Relaxed surfaces of Ca2AuAs (P21/m)

Miller indices refer to the conventional cell with roughly a = 6.0 Å, b = 4.4 Å, c = 8.0 Å, beta = 109.7°. A slab's termination, or an adsorbate's site, needn't be the most stable one. Unless it was free, the lattice is the bulk crystal's, which may come from another functional.

A (100) slab (6 As, 6 Au and 12 Ca atoms), relaxed in r2SCAN:
24
Lattice="4.4915 0 0 0 7.8709 0 0 0 29.2974" pbc="T T F"
Ca 1.123 2.941 7.6
Ca 1.123 6.884 7.619
Au 3.369 0.978 7.967
As 3.369 4.913 8.05
As 1.123 0.972 10.049
Au 1.123 4.926 10.102
Ca 3.369 2.947 10.557
Ca 3.369 6.883 10.611
Ca 1.123 1.006 13.1
Ca 1.123 4.916 13.147
Au 3.369 2.946 13.613
As 3.369 6.907 13.668
As 1.123 2.96 15.63
Au 1.123 6.921 15.684
Ca 3.369 0.99 16.197
Ca 3.369 4.951 16.15
Ca 1.123 2.984 18.686
Ca 1.123 6.92 18.741
As 3.369 1.024 19.249
Au 3.369 4.941 19.195
As 1.123 4.954 21.248
Au 1.123 1.018 21.331
Ca 3.369 2.983 21.679
Ca 3.369 6.926 21.697

A (100) slab (6 As, 6 Au and 12 Ca atoms), relaxed in r2SCAN:
24
Lattice="4.4915 0 0 0 7.8709 0 0 0 29.8242" pbc="T T F"
As 1.123 0.963 7.693
Au 1.123 4.942 7.653
Ca 3.369 2.76 7.933
Ca 3.369 7.073 8.058
Ca 1.123 1.012 10.606
Ca 1.123 4.924 10.63
Au 3.369 3.018 11.019
As 3.369 6.872 11.136
As 1.123 2.962 13.1
Au 1.123 6.917 13.155
Ca 3.369 4.943 13.626
Ca 3.369 0.995 13.666
Ca 1.123 2.997 16.158
Ca 1.123 6.92 16.199
As 3.369 1.03 16.724
Au 3.369 4.945 16.669
As 1.123 4.991 18.688
Au 1.123 0.973 18.805
Ca 3.369 2.979 19.218
Ca 3.369 6.939 19.194
Ca 1.123 4.79 21.766
Ca 1.123 1.232 21.891
As 3.369 3.029 22.132
Au 3.369 6.921 22.171

A (11-2) slab (8 As, 8 Au and 16 Ca atoms), relaxed in r2SCAN:
32
Lattice="7.4419 0 0 -0.0907 9.2685 0 0 0 24.5527" pbc="T T F"
Au 4.67 1.306 7.604
As 0.828 5.897 7.635
Ca 3.045 3.971 7.676
Ca 6.948 8.572 7.795
Ca 6.98 3.197 8.249
Au 5.419 5.752 8.271
As 1.811 1.208 8.404
Ca 3.084 7.737 8.397
Au 1.957 3.466 10.386
As 5.587 8.107 10.398
Ca 4.194 1.466 10.553
Ca 0.425 6.075 10.552
Ca 4.251 5.352 11.089
Ca 0.532 0.689 11.193
As 6.5 3.331 11.255
Au 2.728 7.975 11.315
Au 6.643 5.594 13.237
As 2.962 0.969 13.298
Ca 1.488 3.611 13.36
Ca 5.12 8.217 13.464
Ca 5.268 2.834 14
Ca 1.505 7.494 14.001
Au 0.063 0.834 14.167
As 3.784 5.461 14.155
As 0.209 3.092 16.149
Ca 6.287 5.831 16.156
Ca 2.482 1.103 16.304
Au 3.953 7.817 16.282
Ca 2.424 4.997 16.758
Ca 6.417 0.329 16.876
Au 4.792 2.994 16.949
As 1.101 7.671 16.918

A (012) slab (8 As, 8 Au and 16 Ca atoms), relaxed in r2SCAN:
32
Lattice="5.9337 0 0 -2.6476 11.6462 0 0 0 24.5227" pbc="T T F"
As 4.526 5.121 7.64
Au 3.255 10.906 7.577
Ca -0.203 2.393 7.732
Ca -1.518 8.03 7.728
Ca 1.52 5.722 8.229
Au 2.663 2.964 8.328
As 1.372 8.766 8.362
Ca 0.166 11.572 8.394
As 4.588 1.613 10.382
Au 3.266 7.45 10.376
Ca 4.454 4.668 10.541
Ca 3.028 10.446 10.53
Ca 1.556 2.261 11.1
Ca 0.218 8.08 11.142
As 1.437 5.285 11.275
Au -0.003 11.093 11.29
Au 3.289 4.018 13.233
As 1.849 9.825 13.248
Ca 4.377 1.204 13.422
Ca 3.068 7.03 13.381
Ca 0.258 4.665 13.993
Ca -1.168 10.442 13.981
As 1.346 1.851 14.141
Au 0.02 7.66 14.147
Ca 3.12 3.538 16.129
Au 3.271 0.501 16.195
As 1.914 6.344 16.161
Ca 1.766 9.389 16.294
Ca 0.203 1.071 16.791
Ca -1.129 7.081 16.795
Au 0.031 4.205 16.946
As -1.24 9.99 16.883

A (011) slab (6 As, 6 Au and 12 Ca atoms), relaxed in r2SCAN:
24
Lattice="5.9337 0 0 -2.6476 8.6669 0 0 0 26.2063" pbc="T T F"
Au 3.728 6.079 7.624
Ca 0.582 6.753 8.125
Ca 4.393 3.37 8.671
As 1.398 4.137 9.1
As 4.471 0.463 9.382
Ca 1.457 1.271 9.924
Ca 3.095 6.508 10.529
Au 0.012 7.405 10.998
Au 3.235 3.609 11.355
Ca 0.197 4.503 11.889
Ca 4.408 1.043 12.395
As 1.384 1.863 12.903
As 1.902 6.803 13.303
Ca -1.121 7.623 13.812
Ca 3.089 4.164 14.318
Au 0.051 5.058 14.851
Au 3.274 1.262 15.208
Ca 0.191 2.159 15.677
Ca 1.829 7.396 16.283
As -1.185 8.204 16.825
As 1.888 4.53 17.106
Ca -1.107 5.297 17.536
Ca 2.704 1.914 18.081
Au -0.442 2.588 18.582
